Relaxed surfaces of NdNiGe (I41md)

Miller indices refer to the conventional cell with roughly a = 4.1 Å, c = 14.0 Å. A slab's termination, or an adsorbate's site, needn't be the most stable one. Unless it was free, the lattice is the bulk crystal's, which may come from another functional.

A (112) slab (6 Ge, 6 Nd and 6 Ni atoms), relaxed in RPBE with the first 10 atoms held:
18
Lattice="5.9355 0 0 0 7.7439 0 0 0 21.9283" pbc="T T F"
Ge 4.379 1.476 6.586
Ge 0.073 5.348 6.586
Nd 1.479 0.452 7.047
Nd 2.973 4.324 7.047
Ni 5.909 3.118 7.37
Ni 4.478 6.99 7.37
Ge 1.484 2.665 9.251
Ge 2.968 6.537 9.251
Nd 4.452 1.595 9.695
Nd 0 5.467 9.695
Ni 1.529 0.473 10.263
Ni 2.922 4.345 10.263
Ge 4.328 3.761 12.121
Ge 0.123 7.633 12.121
Nd 1.417 2.727 12.308
Nd 3.035 6.599 12.308
Ni 4.403 1.472 12.59
Ni 0.049 5.344 12.59

A (112) slab with C added as an adsorbate (1 C, 6 Ge, 6 Nd and 6 Ni atoms), relaxed in RPBE with the first 10 atoms held:
19
Lattice="5.9355 0 0 0 7.7439 0 0 0 21.9283" pbc="T T F"
Ni 4.418 1.482 6.832
Ni 0.033 5.354 6.832
Nd 1.419 2.726 7.141
Nd 3.033 6.598 7.141
Ge 4.319 3.767 7.326
Ge 0.132 7.638 7.326
Ni 1.484 0.434 9.251
Ni 2.968 4.306 9.251
Nd 4.452 1.595 9.733
Nd 0 5.467 9.733
Ge 2.948 6.526 10.243
Ge 1.478 2.667 10.268
Ni 4.58 7.135 11.989
Ni 5.799 2.996 12.134
C 5.125 1.139 12.211
Nd 1.576 0.398 12.415
Nd 2.846 4.434 12.398
Ge 5.898 5.326 12.826
Ge 4.165 1.99 13.656

A (112) slab with C added as an adsorbate (1 C, 6 Ge, 6 Nd and 6 Ni atoms), relaxed in RPBE with the first 10 atoms held:
19
Lattice="5.9355 0 0 0 7.7439 0 0 0 21.9283" pbc="T T F"
Ni 4.418 1.482 6.832
Ni 0.033 5.354 6.832
Nd 1.419 2.726 7.141
Nd 3.033 6.598 7.141
Ge 4.319 3.767 7.326
Ge 0.132 7.638 7.326
Ni 1.484 0.434 9.251
Ni 2.968 4.306 9.251
Nd 4.452 1.595 9.733
Nd 0 5.467 9.733
Ge 2.909 6.545 10.193
Ge 1.529 2.66 10.267
Ni 4.327 7.21 11.953
Ni 0.04 2.878 12.098
Nd 1.383 0.296 12.445
Nd 3.419 4.359 12.359
C 5.571 6.042 12.436
Ge 4.216 1.535 12.941
Ge 0.623 4.757 13.382

A (112) slab with C added as an adsorbate (1 C, 6 Ge, 6 Nd and 6 Ni atoms), relaxed in RPBE with the first 10 atoms held:
19
Lattice="5.9355 0 0 0 7.7439 0 0 0 21.9283" pbc="T T F"
Ge 4.379 1.476 6.586
Ge 0.073 5.348 6.586
Nd 1.479 0.452 7.047
Nd 2.973 4.324 7.047
Ni 5.909 3.118 7.37
Ni 4.478 6.99 7.37
Ge 1.484 2.665 9.251
Ge 2.968 6.537 9.251
Nd 4.452 1.595 9.695
Nd 0 5.467 9.695
Ni 2.954 4.383 10.229
Ni 1.669 0.493 10.349
C 2.785 0.9 11.755
Ge 4.416 3.726 12.051
Ge 0.071 7.684 12.128
Nd 1.385 2.8 12.404
Nd 2.971 6.363 12.5
Ni 4.28 1.435 12.571
Ni 0.007 5.432 12.639

A (112) slab (6 Ge, 6 Nd and 6 Ni atoms), relaxed in RPBE with the first 10 atoms held:
18
Lattice="5.9355 0 0 0 7.7439 0 0 0 21.9283" pbc="T T F"
Ni 4.418 1.482 6.832
Ni 0.033 5.354 6.832
Nd 1.419 2.726 7.141
Nd 3.033 6.598 7.141
Ge 4.319 3.767 7.326
Ge 0.132 7.638 7.326
Ni 1.484 0.434 9.251
Ni 2.968 4.306 9.251
Nd 4.452 1.595 9.733
Nd 0 5.467 9.733
Ge 1.489 2.667 10.262
Ge 2.961 6.54 10.262
Ni 5.881 3.136 12.087
Ni 4.495 7.013 12.09
Nd 1.461 0.458 12.43
Nd 2.979 4.332 12.431
Ge 4.358 1.492 12.874
Ge 0.077 5.361 12.868
